Relaxed structures: Pm-3m YZn(111) on I4/mmm Pa(101)

3 cells of YZn(111) on 7 of Pa(101), with [10-1] along [10-1]; the film is strained by +4.9% and +0.3% in the plane and −1.4% along its normal. The learned potential PET-MAD placed the film on the substrate, for up to three pairs of terminations. DFT then relaxed up to 6 Å on each side of the interface, with the rest of the substrate held and the rest of the film rigid, and the same atoms of each slab alone.

The interface (35 Pa, 18 Y and 18 Zn atoms), relaxed in r2SCAN+rVV10:
71
Lattice="3.9827 3.0901 0 -10.3825 9.2702 0 0 0 35.84" pbc="T T F"
Pa -0.46 2.154 6.537
Pa 2.73 2.154 6.537
Pa -2.858 5.244 6.537
Pa 0.332 5.244 6.537
Pa -8.445 8.334 6.537
Pa -5.255 8.334 6.537
Pa -2.065 8.334 6.537
Pa 0.837 0.663 8.953
Pa -1.561 3.753 8.953
Pa 1.629 3.753 8.953
Pa -7.148 6.843 8.953
Pa -3.958 6.843 8.953
Pa -0.768 6.843 8.953
Pa -6.356 9.933 8.953
Pa -0.02 2.46 11.454
Pa 3.171 2.46 11.454
Pa -5.607 5.55 11.454
Pa -2.417 5.55 11.454
Pa 0.773 5.55 11.454
Pa -8.005 8.64 11.454
Pa -4.814 8.64 11.454
Pa -6.631 7.382 13.732
Pa 2.33 4.224 13.843
Pa -0.885 4.289 13.816
Pa -8.723 10.239 13.803
Pa -4.022 4.249 13.914
Pa -3.319 7.327 13.867
Pa -5.267 9.841 14.672
Pa 0.224 2.97 15.924
Pa -5.584 6.167 16.065
Pa -6.759 11.957 16.075
Pa -1.875 5.793 16.233
Pa -8.003 9.203 16.741
Pa -2.453 2.282 16.86
Pa -3.469 7.57 17.472
Zn -5.363 9.916 18.108
Zn -4.255 4.591 18.182
Zn 0.441 2.048 18.549
Y -1.265 4.76 19.205
Y 3.149 2.749 19.314
Y -6.355 7.093 19.281
Zn -8.329 9.354 20.102
Zn 1.55 5.213 20.232
Zn -3.316 7.242 20.405
Y -4.365 4.509 21.237
Y -5.217 9.636 21.242
Y 0.398 2.446 21.43
Zn 3.339 2.768 22.327
Zn -1.496 4.879 22.286
Zn -6.228 6.856 22.317
Y -8.086 9.249 23.241
Y 1.447 5.196 23.288
Y -3.319 7.228 23.335
Zn 0.427 2.4 24.326
Zn -4.362 4.46 24.326
Zn -5.167 9.61 24.326
Y 3.348 2.739 25.343
Y -1.44 4.799 25.343
Y -6.229 6.859 25.343
Zn 1.489 5.141 26.319
Zn -3.299 7.201 26.319
Zn -8.088 9.261 26.319
Y 0.43 2.392 27.354
Y -4.358 4.452 27.354
Y -5.164 9.602 27.354
Zn 3.364 2.72 28.421
Zn -1.425 4.78 28.421
Zn -6.213 6.84 28.421
Y 1.488 5.137 29.215
Y -3.3 7.197 29.215
Y -8.089 9.257 29.215

The strained slab of Pm-3m YZn(111) alone (18 Y and 18 Zn atoms), relaxed in r2SCAN+rVV10:
36
Lattice="3.9827 3.0901 0 -10.3825 9.2702 0 0 0 24" pbc="T T F"
Zn 0.408 2.279 6.671
Zn -4.38 4.339 6.671
Zn -5.186 9.489 6.671
Y -1.408 4.613 7.405
Y -6.197 6.673 7.405
Y -7.002 11.824 7.405
Zn 1.536 4.926 8.171
Zn -3.252 6.986 8.171
Zn -8.041 9.046 8.171
Y 0.468 2.192 9.417
Y -4.32 4.252 9.417
Y -5.126 9.402 9.417
Zn -1.404 4.603 10.4
Zn -6.192 6.663 10.4
Zn -6.998 11.813 10.4
Y 1.523 4.941 11.379
Y -3.265 7.001 11.379
Y -8.053 9.061 11.379
Zn 0.474 2.185 12.417
Zn -4.314 4.245 12.417
Zn -5.12 9.395 12.417
Y -1.393 4.585 13.434
Y -6.181 6.645 13.434
Y -6.987 11.795 13.434
Zn 1.536 4.927 14.409
Zn -3.252 6.987 14.409
Zn -8.04 9.047 14.409
Y 0.478 2.177 15.445
Y -4.311 4.237 15.445
Y -5.116 9.387 15.445
Zn -1.377 4.565 16.511
Zn -6.166 6.625 16.511
Zn -6.971 11.775 16.511
Y 1.536 4.922 17.305
Y -3.253 6.982 17.305
Y -8.041 9.042 17.305

The strained slab of Pm-3m YZn(111) alone (18 Y and 18 Zn atoms), relaxed in r2SCAN+rVV10:
36
Lattice="3.9827 3.0901 0 -10.3825 9.2702 0 0 0 24" pbc="T T F"
Y 3.362 2.718 6.66
Y -1.428 4.78 6.66
Y -6.22 6.845 6.659
Zn 1.492 5.129 7.473
Zn -3.297 7.191 7.473
Zn -8.084 9.249 7.473
Y 0.437 2.362 8.57
Y -4.351 4.422 8.569
Y -5.157 9.572 8.571
Zn 3.358 2.705 9.589
Zn -1.429 4.763 9.589
Zn -6.216 6.822 9.588
Y 1.499 5.099 10.566
Y -3.288 7.158 10.566
Y -8.077 9.218 10.566
Zn 0.443 2.347 11.565
Zn -4.345 4.407 11.566
Zn -5.151 9.557 11.567
Y 3.372 2.683 12.607
Y -1.417 4.743 12.607
Y -6.205 6.803 12.607
Zn 1.514 5.084 13.608
Zn -3.275 7.144 13.608
Zn -8.063 9.204 13.608
Y 0.447 2.338 14.575
Y -4.342 4.397 14.575
Y -5.147 9.548 14.575
Zn 3.362 2.695 15.773
Zn -1.427 4.755 15.773
Zn -6.215 6.815 15.773
Y 1.521 5.064 16.619
Y -3.267 7.124 16.619
Y -8.056 9.184 16.619
Zn 0.511 2.255 17.307
Zn -4.277 4.315 17.307
Zn -5.083 9.465 17.307
